Relaxed point defects in Ba3Ga3TaSi2O14 (P321)

Each is one defect in a periodic cell, named by the atoms that it adds and removes. Nearby atoms may have rearranged, and its site needn't be the most stable one. Unless it was free, the lattice is the bulk crystal's, which may come from another functional.

Ta in place of one Si atom (Ba9Ga9O42Si5Ta4, charge +2, atomic moments summing to 0.8 μB), loosely relaxed in r2SCAN:
69
Lattice="8.5381 0 -5.1954 -4.269 7.3942 -5.1954 4.269 7.3942 5.1954" pbc="T T T"
Ga 5.354 5.54 -7.781
Ga 2.05 7.401 -7.803
Ga 5.458 8.987 -7.694
O 4.739 3.968 -6.995
O 5.621 6.96 -6.646
O 2.889 6.577 -6.415
O 4.162 9.094 -6.373
Ba 6.64 3.151 -5.208
Ba 2.377 4.201 -5.196
Ba -0.551 7.357 -5.197
Ta 4.184 7.425 -5.215
Ba 7.939 7.46 -5.206
Ba 2.332 10.594 -5.129
Ba 6.733 11.497 -5.125
O 4.294 5.804 -4.163
O -2.901 8.214 -4.165
O 7.119 0.75 -4.088
O 4.218 2.508 -4.057
O 2.83 8.202 -4.07
O 5.631 8.247 -4.086
O -0.014 9.799 -4.057
O 8.598 9.877 -4.056
O 8.558 13.14 -4.072
O 9.246 3.325 -3.311
O 0.534 3.519 -3.271
O 6.792 5.117 -3.309
O -1.493 5.17 -3.274
O 0.952 6.1 -3.272
O 9.572 6.345 -3.308
O 4.788 10.907 -3.344
O 2.781 12.581 -3.344
O 5.237 13.482 -3.343
Ta 8.536 4.928 -2.663
Si 4.268 12.324 -2.698
Ga 1.06 1.869 -2.587
Si -0.003 4.93 -2.615
Ga 2.12 7.379 -2.586
Ga 5.389 9.313 -2.612
Ga 1.103 12.853 -2.611
Si 4.206 2.46 -2.463
Ga 5.05 5.567 -2.498
Si 0.032 9.808 -2.464
Si 8.564 9.913 -2.462
O 5.232 1.326 -1.857
O 7.07 9.594 -1.85
O 2.729 2.121 -1.8
O 4.65 3.89 -1.78
O 1.063 8.696 -1.802
O 9.582 8.812 -1.782
O -1.43 9.477 -1.782
O 0.501 11.261 -1.849
O 3.216 6.436 -1.451
O 11.381 6.458 -1.17
O 5.795 6.618 -1.162
O 4.253 8.996 -1.224
O 1.396 13.995 -1.222
O 4.265 12.323 -1.098
O -0.006 4.929 -1.009
O 8.537 4.928 -0.848
Ba 2.481 4.177 -0.014
Ta 4.341 7.457 -0.027
Ba 2.445 10.627 -0.003
Ta 0.029 14.701 -0.019
Ba 8.014 7.476 0.07
O 2.879 8.163 1.029
O 4.315 5.791 1.12
O 5.687 8.236 1.124
Ga 2.294 7.631 2.692
O 3.97 8.782 3.749

Si in place of one O atom (Ba9Ga9O41Si7Ta3, charge +2), loosely relaxed in r2SCAN:
69
Lattice="8.5381 0 -5.1954 -4.269 7.3942 -5.1954 4.269 7.3942 5.1954" pbc="T T T"
Ga 5.389 5.487 -7.821
Ga 2.063 7.407 -7.823
Ga 5.418 9.277 -7.746
O 5.706 6.492 -6.305
O 2.835 6.697 -6.314
O 4.506 8.974 -6.186
Ba 8.115 7.403 -5.36
Ba 2.346 4.16 -5.302
Ba 2.477 10.585 -5.288
Ta 8.509 0.062 -5.196
Ta 4.288 7.248 -5.227
Ba -0.629 7.365 -5.23
Ba 6.735 11.605 -5.191
Ba 6.601 3.31 -5.149
O 8.595 9.825 -4.158
O 0.122 9.783 -4.141
O 7.12 0.873 -4.015
O 4.165 2.54 -4.049
O 4.01 5.719 -4.048
O -2.886 8.25 -4.041
O 8.54 13.247 -4.012
O 5.865 7.78 -3.775
O 3.294 8.36 -3.811
O 4.661 10.86 -3.461
O 0.551 3.55 -3.374
O 7.172 5.388 -3.388
O 9.693 6.009 -3.386
O 2.811 12.691 -3.432
O 8.976 3.469 -3.278
O -1.44 5.249 -3.338
O 1 6.182 -3.338
O 5.352 13.383 -3.33
Si 4.258 12.296 -2.758
Si 0.059 4.973 -2.698
Si 8.639 4.956 -2.686
Ga 2.182 7.455 -2.657
Ga 5.18 9.249 -2.737
Si 0.103 9.867 -2.552
Si 8.463 9.887 -2.565
Ga 1.04 1.945 -2.548
Si 4.172 2.448 -2.459
Si 6.581 6.778 -2.508
Ga 10.481 7.42 -2.466
Ga 4.56 5.604 -2.264
O 6.902 9.79 -2.073
O 5.2 1.298 -1.883
O 1.14 8.777 -1.854
O -1.383 9.572 -1.904
O 0.548 11.329 -1.941
O 9.016 11.298 -1.903
O 2.713 2.082 -1.794
O 9.415 8.761 -1.803
O 4.592 3.846 -1.717
O 3.047 6.468 -1.292
O -0.125 1.661 -1.181
O 4.208 12.273 -1.166
O 1.315 14.045 -1.228
O 0.082 4.928 -1.104
O 8.585 4.991 -1.097
O 11.359 6.615 -1.109
O 4.313 8.887 -1.147
Ba 2.388 10.698 -0.011
Ba 2.402 4.058 0.099
Ta 4.111 7.514 0.188
Ba 8.083 7.475 0.203
O 4.391 5.773 0.977
O 2.744 8.218 1.213
O 5.584 8.181 1.221
Ga 5.401 5.547 2.524

Si in place of one O atom (Ba9Ga9O41Si7Ta3, charge +4), loosely relaxed in r2SCAN:
69
Lattice="8.5381 0 -5.1954 -4.269 7.3942 -5.1954 4.269 7.3942 5.1954" pbc="T T T"
Ga 5.225 5.185 -7.751
Ga 2.071 7.461 -7.831
Ga 5.357 9.409 -7.823
O 2.682 6.647 -6.296
O 4.442 8.874 -6.308
O 5.521 6.191 -6.222
Ba 7.997 7.372 -5.59
Ba 2.48 10.717 -5.385
Ba 2.268 4.019 -5.33
Ta 4.179 7.196 -5.332
Ba 6.676 3.232 -5.158
Ta -4.208 7.39 -5.177
Ba -0.562 7.448 -5.244
Ba 6.782 11.553 -5.149
O 0.174 9.881 -4.175
O 7.152 0.822 -4.055
O 4.213 2.628 -4.062
O -2.88 8.394 -4.113
O 8.566 9.526 -4.144
O 3.866 5.838 -3.953
O 8.609 13.191 -4.001
O 5.683 8.006 -3.91
O 3.077 8.389 -3.877
O 9.879 6.066 -3.362
O 4.752 10.919 -3.433
O 2.841 12.696 -3.427
O 0.603 3.532 -3.33
O 7.347 5.984 -3.287
O 5.375 13.4 -3.278
O 8.807 3.639 -3.219
O 0.783 6.193 -3.219
O -1.567 4.953 -3.121
Ga 4.492 9.213 -2.957
Si 6.431 7.2 -2.657
Si 4.269 12.336 -2.708
Si -0.005 4.863 -2.601
Si 8.713 5.182 -2.649
Ga 2.059 7.394 -2.648
Si 8.554 9.498 -2.56
Si 0.1 9.927 -2.587
Ga 1.172 12.96 -2.638
Ga 1.108 1.939 -2.506
Si 4.221 2.558 -2.471
Ga 10.78 7.412 -2.426
Ga 4.567 5.732 -2.252
O 7.231 8.518 -2.025
O -1.426 9.656 -1.987
O 8.556 11.033 -1.954
O 5.264 1.409 -1.909
O 1.107 8.805 -1.881
O 0.549 11.364 -1.925
O 2.78 2.19 -1.774
O 4.684 3.98 -1.759
O 9.729 8.741 -1.725
O -0.166 1.517 -1.285
O 3.119 6.576 -1.301
O 4.355 9.012 -1.169
O 1.45 14.064 -1.207
O 8.597 5.205 -1.064
O 11.535 6.453 -1.106
O 4.184 12.275 -1.122
O 0.106 4.839 -1.007
Ba 2.339 10.689 -0.003
Ba 2.453 4.143 0.162
Ta 4.231 7.61 0.199
Ba 8.209 7.485 0.315
O 4.49 5.863 0.967
O 2.891 8.288 1.234
O 5.719 8.299 1.157

Si in place of one O atom (Ba9Ga9O41Si7Ta3, charge +6), loosely relaxed in r2SCAN:
69
Lattice="8.5381 0 -5.1954 -4.269 7.3942 -5.1954 4.269 7.3942 5.1954" pbc="T T T"
Ga 5.346 5.538 -7.873
Ga 2.072 7.347 -7.878
Ga 5.406 9.301 -7.89
O 4.967 3.899 -7.099
O 6.996 9.514 -6.982
O 4.283 9.066 -6.397
O 5.591 6.542 -6.327
O 2.771 6.678 -6.274
Ta 4.254 7.481 -5.462
Ba 6.965 3.122 -5.427
Ba -0.626 7.367 -5.284
Ba 6.565 11.666 -5.316
Ba 7.874 7.382 -5.109
Ba 2.36 4.306 -5.037
Ba 2.456 10.571 -5.006
O 7.072 0.735 -4.144
O 0.014 9.706 -4.026
O 8.41 13.098 -4.012
O 4.686 3.072 -3.872
O -2.919 8.022 -3.942
O 5.478 8.049 -3.867
O 4.247 5.98 -3.68
O 7.805 9.765 -3.709
O 3.054 8.156 -3.647
O 7.069 5.176 -3.502
O 9.084 3.511 -3.361
O 0.952 6.102 -3.449
O 9.502 6.072 -3.391
O 0.389 3.529 -3.319
O -1.497 5.318 -3.335
O 2.826 12.51 -3.266
O 5.258 13.379 -3.279
O 4.848 10.788 -3.224
Ga 5.393 4.693 -3.099
Si 8.518 4.922 -2.736
Si -0.029 4.995 -2.704
Si 4.259 7.38 -2.747
Ga 6.034 9.476 -2.748
Ga 1.121 2.001 -2.581
Ga 10.552 7.347 -2.577
Si 4.311 12.223 -2.594
Ga 1.701 7.44 -2.528
Ga 1.137 12.823 -2.547
Si -0.079 9.837 -2.442
Si 4.386 2.527 -2.344
Si 8.534 9.891 -2.249
O 2.836 2.27 -1.98
O 5.264 1.26 -1.9
O 0.37 11.298 -1.86
O 9.572 8.705 -1.845
O 0.941 8.791 -1.628
O 4.847 3.905 -1.516
O 3.159 6.797 -1.469
O 5.135 8.064 -1.5
O 11.519 6.529 -1.312
O 7.209 9.65 -1.301
O 0.161 1.509 -1.154
O 8.373 5.009 -1.148
O 0.139 5.094 -1.124
O 1.429 13.819 -1.077
O 4.27 12.182 -1
Ba 2.465 4.195 0.016
Ta 0.003 14.692 -0.01
Ba 8.054 7.365 0.113
Ba 2.256 10.823 0.066
Ta 4.224 7.449 0.237
O 4.483 5.797 1.036
O 2.761 8.2 1.086
O 5.622 8.344 1.107

Si in place of one O atom (Ba9Ga9O41Si7Ta3, charge -2), loosely relaxed in r2SCAN:
69
Lattice="8.5381 0 -5.1954 -4.269 7.3942 -5.1954 4.269 7.3942 5.1954" pbc="T T T"
Ga 5.419 5.596 -7.89
Ga 5.322 9.185 -7.788
Ga 2.198 7.458 -7.697
O 7.009 9.523 -7.019
O 3.83 8.793 -6.753
O 5.625 6.687 -6.466
O 2.763 6.497 -6.27
Ba 6.703 3.129 -5.296
Ba 2.303 4.148 -5.157
Ba -0.644 7.411 -5.202
Ta 4.218 7.369 -5.223
Ba 2.444 10.618 -5.19
Ta 8.46 14.688 -5.223
Ba 7.847 7.385 -5.14
Ba 6.633 11.415 -5.025
O 5.511 8.616 -4.546
O 4.355 5.731 -4.196
O 8.647 9.705 -4.177
O 6.983 0.693 -4.141
O 4.259 2.587 -4.109
O -0.067 9.843 -4.109
O 8.487 13.07 -4.063
O 2.886 8.208 -3.994
O -2.957 7.983 -3.949
O 9.351 3.469 -3.366
O 7.129 4.716 -3.366
O -1.403 5.419 -3.408
O 9.492 6.074 -3.374
O 0.397 3.53 -3.294
O 1.099 6.061 -3.307
O 2.836 12.673 -3.345
O 4.56 10.782 -3.235
O 5.412 13.288 -3.2
Si 8.633 4.806 -2.709
Si 0.01 4.997 -2.686
Ga 5.425 5.382 -2.698
Ga 10.585 7.415 -2.608
Ga 5.384 9.173 -2.574
Si 8.588 9.911 -2.589
Si 4.265 12.266 -2.612
Si 4.162 2.484 -2.514
Ga 2.082 7.457 -2.548
Si -0.067 9.865 -2.508
O 7.039 10.187 -2.159
O 9.414 11.245 -2.089
O 5.065 1.215 -1.96
O 2.658 2.296 -1.9
O 0.465 11.31 -1.929
O 4.734 3.861 -1.818
O 0.918 8.723 -1.848
O 9.404 8.692 -1.822
Si 6.323 7.165 -1.748
O 11.344 6.509 -1.188
O 1.334 13.958 -1.203
O 8.66 4.767 -1.108
O -0.032 5.008 -1.093
O 0.034 1.581 -1.034
O 2.88 6.834 -1.035
O 4.166 12.366 -1.023
O 4.308 9.359 -0.823
Ba 2.486 4.327 -0.069
Ta 4.473 7.587 -0.082
Ba 2.362 10.684 0.093
Ba 8.367 7.422 0.344
O 4.391 5.853 0.999
O 5.845 8.17 1.251
O 3.194 8.385 1.547
Ga 5.365 5.538 2.502
Ga 5.147 9.226 2.56

Si in place of one O atom (Ba9Ga9O41Si7Ta3, charge +3, atomic moments summing to 0.6 μB), loosely relaxed in r2SCAN:
69
Lattice="8.5381 0 -5.1954 -4.269 7.3942 -5.1954 4.269 7.3942 5.1954" pbc="T T T"
Ga 5.388 5.451 -7.813
Ga 2.056 7.417 -7.848
Ga 5.433 9.275 -7.751
O 5.704 6.454 -6.289
O 2.832 6.699 -6.335
O 4.531 8.96 -6.183
Ba 8.141 7.405 -5.405
Ba 2.329 4.126 -5.324
Ta 4.278 7.237 -5.269
Ba 2.49 10.593 -5.283
Ta 8.528 0.057 -5.191
Ba -0.614 7.359 -5.219
Ba 6.734 11.614 -5.209
Ba 6.61 3.3 -5.149
O 8.554 9.823 -4.163
O 4.01 5.705 -4.063
O -2.873 8.277 -4.059
O 0.157 9.781 -4.144
O 7.14 0.884 -4.015
O 4.17 2.531 -4.036
O 8.555 13.243 -4.007
O 5.91 7.783 -3.771
O 3.363 8.353 -3.792
O 4.691 10.88 -3.467
O 0.574 3.565 -3.367
O 7.222 5.466 -3.428
O 9.725 6.018 -3.386
O 2.805 12.683 -3.44
O 5.325 13.414 -3.354
O -1.429 5.247 -3.305
O 1.008 6.204 -3.305
O 8.976 3.486 -3.23
Si 4.257 12.311 -2.763
Si 0.077 4.976 -2.676
Si 8.667 4.986 -2.685
Ga 2.19 7.487 -2.66
Ga 5.141 9.256 -2.743
Si 6.422 6.685 -2.613
Si 8.433 9.849 -2.57
Si 0.119 9.879 -2.556
Ga 1.042 1.968 -2.523
Si 4.176 2.432 -2.447
Ga 10.516 7.42 -2.445
Ga 4.424 5.539 -2.28
O 6.891 9.663 -2.033
O 5.21 1.296 -1.87
O -1.366 9.559 -1.915
O 0.526 11.349 -1.944
O 8.989 11.257 -1.903
O 2.719 2.084 -1.775
O 9.343 8.683 -1.824
O 1.178 8.813 -1.848
O 4.606 3.835 -1.695
O 3.093 6.479 -1.308
O -0.151 1.651 -1.192
O 4.214 12.28 -1.171
O 1.329 14.05 -1.227
O 0.109 4.913 -1.082
O 8.52 5.094 -1.109
O 11.38 6.601 -1.098
O 4.307 8.886 -1.14
Ba 2.374 10.738 -0.009
Ba 2.414 4.038 0.135
Ba 8.018 7.474 0.189
Ta 4.102 7.555 0.228
O 4.404 5.797 0.96
O 5.579 8.208 1.236
O 2.73 8.26 1.238
Ga 5.401 5.556 2.523

Si in place of one O atom (Ba9Ga9O41Si7Ta3, charge +5, atomic moments summing to 0.5 μB), loosely relaxed in r2SCAN:
69
Lattice="8.5381 0 -5.1954 -4.269 7.3942 -5.1954 4.269 7.3942 5.1954" pbc="T T T"
Ga 5.348 5.51 -7.888
Ga 2.065 7.39 -7.897
Ga 5.414 9.262 -7.833
O 7.032 9.504 -6.974
O 5.598 6.476 -6.316
O 2.78 6.678 -6.326
O 4.353 9.026 -6.302
Ba 6.894 3.158 -5.378
Ta 4.251 7.385 -5.41
Ba -0.608 7.372 -5.301
Ba 6.601 11.664 -5.334
Ba 7.881 7.353 -5.101
Ba 2.391 4.273 -5.036
Ba 2.495 10.521 -4.998
O 7.111 0.776 -4.135
O 0.051 9.664 -4.014
O 8.421 13.113 -4.03
O -2.891 8.004 -3.914
O 4.716 3.219 -3.811
O 4.143 5.965 -3.817
O 5.548 7.963 -3.769
O 7.766 9.753 -3.742
O 3.098 8.136 -3.641
O 7.091 5.122 -3.504
O 0.943 6.097 -3.451
O -1.498 5.284 -3.362
O 9.534 6.021 -3.393
O 0.394 3.515 -3.347
O 9.104 3.465 -3.33
O 4.872 10.861 -3.311
O 2.819 12.529 -3.292
O 5.237 13.446 -3.327
Ga 5.396 4.938 -2.852
Si 8.529 4.884 -2.735
Si -0.029 4.976 -2.717
Si 4.318 7.31 -2.682
Ga 5.944 9.496 -2.736
Ga 1.129 1.994 -2.585
Ga 10.549 7.319 -2.577
Si 4.318 12.268 -2.645
Ga 1.123 12.84 -2.57
Ga 1.751 7.425 -2.549
Si -0.042 9.812 -2.433
Si 4.406 2.588 -2.349
Si 8.497 9.852 -2.291
O 2.846 2.292 -2.013
O 9.214 11.25 -1.951
O 5.265 1.292 -1.918
O 9.518 8.655 -1.872
O 0.416 11.283 -1.87
O 0.97 8.76 -1.62
O 3.152 6.68 -1.464
O 4.726 8.491 -1.488
O 4.838 3.888 -1.41
O 11.527 6.554 -1.291
O 7.178 9.604 -1.329
O 0.18 1.557 -1.126
O 8.396 4.986 -1.145
O 0.123 5.058 -1.134
O 4.304 12.215 -1.052
O 1.431 13.86 -1.113
Ba 2.469 4.171 0.027
Ba 2.349 10.784 0.005
Ta 0.026 14.725 -0.006
Ba 7.995 7.325 0.073
Ta 4.196 7.475 0.202
O 4.44 5.819 1.049
O 2.749 8.192 1.098
O 5.613 8.325 1.102

Si in place of one O atom (Ba9Ga9O41Si7Ta3, charge -1, atomic moments summing to 0.5 μB), loosely relaxed in r2SCAN:
69
Lattice="8.5381 0 -5.1954 -4.269 7.3942 -5.1954 4.269 7.3942 5.1954" pbc="T T T"
Ga 5.458 5.56 -7.898
Ga 5.343 9.171 -7.775
Ga 2.219 7.446 -7.715
O 3.834 8.791 -6.766
O 5.666 6.757 -6.56
O 2.774 6.524 -6.257
Ta 4.26 7.373 -5.269
Ba 6.686 3.137 -5.245
Ba 2.346 4.174 -5.205
Ba -0.592 7.39 -5.187
Ba 7.898 7.373 -5.202
Ta 8.481 14.718 -5.219
Ba 2.47 10.573 -5.145
Ba 6.65 11.457 -5.068
O 5.574 8.642 -4.616
O 4.45 5.668 -4.351
O 6.979 0.698 -4.161
O 8.663 9.72 -4.212
O 4.198 2.559 -4.085
O 0.016 9.82 -4.112
O -2.939 8.083 -4.029
O 8.504 13.112 -4.044
O 3.031 8.149 -3.917
O 7.129 4.892 -3.441
O -1.364 5.388 -3.421
O 9.48 6.065 -3.369
O 0.474 3.523 -3.314
O 9.255 3.46 -3.32
O 1.13 6.07 -3.303
O 4.545 10.802 -3.282
O 2.841 12.703 -3.329
O 5.416 13.306 -3.216
Ga 5.405 5.404 -2.773
Si 8.589 4.832 -2.708
Si 0.055 4.986 -2.695
Ga 5.418 9.215 -2.707
Si 8.577 9.936 -2.631
Si 4.281 12.277 -2.628
Ga 1.118 12.922 -2.64
Ga 1.064 1.954 -2.492
Si 4.23 2.487 -2.489
Ga 2.151 7.425 -2.501
Ga 10.45 7.396 -2.507
Si -0.011 9.84 -2.512
O 7.029 10.271 -2.253
O 9.462 11.216 -2.095
O 5.108 1.208 -1.957
O -1.496 9.542 -1.868
O 0.518 11.281 -1.919
O 2.757 2.298 -1.783
O 4.829 3.864 -1.847
O 0.961 8.691 -1.843
O 9.248 8.658 -1.808
Si 6.032 7.233 -1.653
O 11.373 6.512 -1.209
O 1.362 13.955 -1.163
O -0.033 1.592 -1.097
O 8.565 4.862 -1.107
O -0.003 4.958 -1.103
O 2.894 6.691 -1.004
O 4.208 12.33 -1.036
O 4.207 9.146 -0.929
Ba 2.484 4.277 0.032
Ba 2.375 10.693 0.038
Ta 4.191 7.602 0.223
Ba 8.258 7.411 0.395
O 4.358 5.802 1.077
O 5.691 8.152 1.399
O 2.863 8.349 1.435

Si in place of one Ga atom (Ba9Ga8O42Si7Ta3, charge +1), relaxed in r2SCAN:
69
Lattice="8.5381 0 -5.1954 -4.269 7.3942 -5.1954 4.269 7.3942 5.1954" pbc="T T T"
Ga 5.379 5.507 -7.823
Ga 2.072 7.397 -7.794
Ga 5.365 9.25 -7.777
O 5.645 6.579 -6.362
O 2.825 6.605 -6.319
O 4.27 8.962 -6.334
Ba 6.681 3.176 -5.18
Ba 2.427 4.154 -5.246
Ta 4.274 7.317 -5.199
Ba -0.607 7.398 -5.242
Ba 2.445 10.552 -5.193
Ba 6.686 11.583 -5.216
Ba 7.932 7.401 -5.14
O 4.257 2.455 -4.083
O 4.295 5.703 -4.073
O 8.548 9.848 -4.129
O -0.022 9.85 -4.142
O 7.153 0.79 -4.029
O -2.881 8.152 -4.014
O 5.59 8.159 -3.993
O 8.537 13.154 -4.046
O 2.814 8.042 -3.852
O 4.772 10.905 -3.363
O 2.769 12.594 -3.372
O 5.234 13.489 -3.358
O 9.092 3.488 -3.322
O 0.596 3.601 -3.3
O 7.059 5.184 -3.343
O -1.428 5.276 -3.332
O 9.52 6.066 -3.349
O 1.017 6.218 -3.195
Si 8.548 4.91 -2.69
Si 4.257 12.332 -2.711
Ga 1.11 1.938 -2.571
Si 0.026 4.986 -2.632
Ga 5.366 5.491 -2.606
Si 2.014 7.41 -2.593
Ga 10.631 7.382 -2.614
Ga 5.359 9.304 -2.595
Si 0 9.821 -2.554
Ga 1.078 12.883 -2.62
Si 4.274 2.47 -2.488
Si 8.561 9.851 -2.533
O 1.014 8.602 -1.995
O 9.515 8.687 -1.868
O 7.067 9.598 -1.886
O 0.56 11.216 -1.895
O 9.102 11.27 -1.892
O 5.262 1.325 -1.837
O 2.791 2.194 -1.82
O 4.781 3.895 -1.83
O -1.447 9.512 -1.848
O 2.813 6.774 -1.338
O -0.021 1.602 -1.186
O 5.587 6.636 -1.2
O 11.425 6.563 -1.189
O 1.387 13.969 -1.184
O 8.52 4.918 -1.095
O 4.298 9.105 -1.12
O 4.262 12.337 -1.114
O -0.001 4.962 -1.046
Ba 2.441 4.246 -0.003
Ba 7.951 7.385 -0.021
Ta 4.281 7.485 0.003
Ba 2.43 10.658 0.022
O 2.819 8.2 1.108
O 4.241 5.848 1.157
O 5.637 8.256 1.161
Ta 4.263 7.384 5.182

Si in place of one Ta atom (Ba9Ga9O42Si7Ta2, charge -1), loosely relaxed in r2SCAN:
69
Lattice="8.5381 0 -5.1954 -4.269 7.3942 -5.1954 4.269 7.3942 5.1954" pbc="T T T"
Ga 5.332 5.61 -7.925
Ga 2.198 7.361 -7.934
Ga 5.282 9.209 -7.928
O 2.899 6.57 -6.417
O 5.672 6.618 -6.414
O 4.24 8.998 -6.417
Ta 4.27 7.397 -5.258
Ba 6.739 3.134 -5.246
Ba 2.426 4.194 -5.18
Ba -0.659 7.389 -5.244
Ba 7.961 7.397 -5.177
Ba 2.422 10.59 -5.177
Ba 6.725 11.656 -5.242
O 7.286 0.794 -4.138
O 4.276 2.465 -4.138
O -2.962 8.081 -4.131
O -0.004 9.854 -4.136
O 8.54 9.864 -4.135
O 8.461 13.318 -4.113
O 4.264 5.794 -4.046
O 2.887 8.201 -4.044
O 5.66 8.193 -4.047
O 9.064 3.527 -3.379
O -1.479 5.177 -3.376
O 7.077 5.231 -3.375
O 0.991 6.046 -3.374
O 4.738 10.908 -3.372
O 5.223 13.479 -3.379
O 0.518 3.45 -3.258
O 9.561 6.12 -3.257
O 2.727 12.616 -3.256
Si 0 4.91 -2.698
Si 8.557 4.94 -2.7
Si 4.251 12.336 -2.698
Ga 5.376 5.504 -2.627
Ga 2.081 7.38 -2.626
Ga 5.352 9.297 -2.626
Ga 1.081 1.793 -2.495
Si 4.309 2.432 -2.54
Ga 10.722 7.434 -2.492
Si -0.046 9.84 -2.538
Si 8.549 9.906 -2.537
Ga 1.008 12.957 -2.49
O 5.304 1.266 -1.952
O 2.825 2.168 -1.863
O 4.822 3.863 -1.89
O 0.937 8.679 -1.889
O 9.522 8.756 -1.861
O -1.552 9.56 -1.947
O 7.051 9.636 -1.891
O 0.464 11.256 -1.862
O 9.057 11.351 -1.945
O 2.873 6.604 -1.168
O 5.654 6.576 -1.168
O 4.287 9.002 -1.167
O -0.012 1.475 -1.079
O 8.507 4.906 -1.103
O 0 4.966 -1.102
O 11.526 6.636 -1.071
O 4.303 12.31 -1.101
O 1.287 14.037 -1.056
Ba 2.436 4.197 -0.029
Ta 4.272 7.395 0.02
Ba 7.953 7.403 -0.03
Ba 2.422 10.58 -0.031
O 4.247 5.792 1.192
O 2.896 8.216 1.192
O 5.672 8.176 1.191
Si 4.266 7.391 5.191
